Relaxed structures: P63mc GaN(11-20) on Pbcn MgNb2O6(100)

1 cell of GaN(11-20) on 1 of MgNb2O6(100), with [0001] along [001]; the film is strained by +3.1% and −3.2% in the plane and −0.1% along its normal. The learned potential PET-MAD placed the film on the substrate, for up to three pairs of terminations. DFT then relaxed up to 6 Å on each side of the interface, with the rest of the substrate held and the rest of the film rigid, and the same atoms of each slab alone.

The strained slab of P63mc GaN(11-20) alone (24 Ga and 24 N atoms), relaxed in r2SCAN+rVV10:
48
Lattice="5.0143 0 0 0 5.6844 0 0 0 30.72" pbc="T T F"
N 3.675 1.635 6.628
N 1.168 3.529 6.629
Ga 0.467 1.825 6.844
Ga 2.974 3.34 6.844
N 1.157 0.668 8.212
Ga 3.084 0.666 8.167
Ga 0.577 4.499 8.168
N 3.665 4.497 8.211
Ga 0.572 1.646 9.82
N 3.653 1.644 9.8
N 1.146 3.522 9.8
Ga 3.079 3.519 9.82
N 1.151 0.669 11.391
Ga 3.082 0.683 11.384
Ga 0.575 4.483 11.384
N 3.658 4.497 11.39
Ga 0.575 1.642 12.973
N 3.656 1.653 12.972
N 1.149 3.515 12.973
Ga 3.081 3.525 12.972
N 1.149 0.672 14.563
Ga 3.081 0.683 14.562
Ga 0.575 4.484 14.563
N 3.656 4.495 14.562
Ga 0.575 1.642 16.153
N 3.656 1.653 16.152
N 1.149 3.515 16.153
Ga 3.081 3.525 16.151
N 1.149 0.672 17.743
Ga 3.081 0.683 17.741
Ga 0.575 4.484 17.743
N 3.656 4.495 17.742
Ga 0.575 1.642 19.333
N 3.656 1.653 19.332
N 1.149 3.515 19.333
Ga 3.081 3.525 19.331
N 1.142 0.681 20.924
Ga 3.077 0.676 20.894
Ga 0.57 4.49 20.895
N 3.65 4.485 20.924
N 3.659 1.65 22.509
N 1.153 3.513 22.509
Ga 0.573 1.659 22.551
Ga 3.08 3.505 22.55
Ga 2.968 0.485 23.861
Ga 0.462 4.676 23.862
N 1.166 0.692 24.096
N 3.673 4.47 24.096
